Relaxed crystal structures

Si2O(SO4)3 (R-3c), relaxed in r2SCAN:
{"group": "R-3c", "cell": {"a": 9.225, "c": 23.75}, "sites": [["Si", "12c", 0, 0, 0.0668], ["S", "18e", 0.3804, 0, 0.25], ["O", "6b", 0, 0, 0], ["O", "36f", 0.1008, 0.1884, 0.0934], ["O", "36f", 0.345, 0.3016, 0.0322]]}

SiO(SO4) (I422), relaxed in r2SCAN:
{"group": "I422", "cell": {"a": 11.895, "c": 7.405}, "sites": [["Si", "8g", 0.1321, 0.1321, 0], ["S", "8j", 0.3076, 0.8076, 0.25], ["O", "8h", 0.1574, 0, 0], ["O", "16k", 0.1898, 0.1811, 0.1848], ["O", "16k", 0.1818, 0.378, 0.0965]]}

Si2O(SO4)3 (P6322), relaxed in r2SCAN:
{"group": "P6_322", "cell": {"a": 9.294, "c": 8.118}, "sites": [["Si", "4f", "1/3", "2/3", 0.4451], ["S", "6g", 0.3977, 0, 0], ["O", "2c", "1/3", "2/3", 0.25], ["O", "12i", 0.4169, 0.8539, 0.5231], ["O", "12i", 0.663, 0.9754, 0.3487]]}

Si2O(SO4)3 (P63/m), relaxed in r2SCAN:
{"group": "P6_3/m", "cell": {"a": 9.82, "c": 6.712}, "sites": [["Si", "4f", "1/3", "2/3", 0.5155], ["S", "6h", 0.5906, 0.8905, 0.25], ["O", "2d", "2/3", "1/3", 0.25], ["O", "12i", 0.5128, 0.7736, 0.4315], ["O", "6h", 0.5337, 0.9986, 0.25], ["O", "6h", 0.7516, 0.9393, 0.25]]}

Si2O(SO4)3 (Ia-3), relaxed in r2SCAN:
{"group": "Ia-3", "cell": {"a": 13.285}, "sites": [["Si", "16c", 0.0684, 0.0684, 0.0684], ["S", "24d", 0.9573, 0, 0.25], ["O", "8a", 0, 0, 0], ["O", "48e", 0.0354, 0.0633, 0.1866], ["O", "48e", 0.9056, 0.9314, 0.187]]}
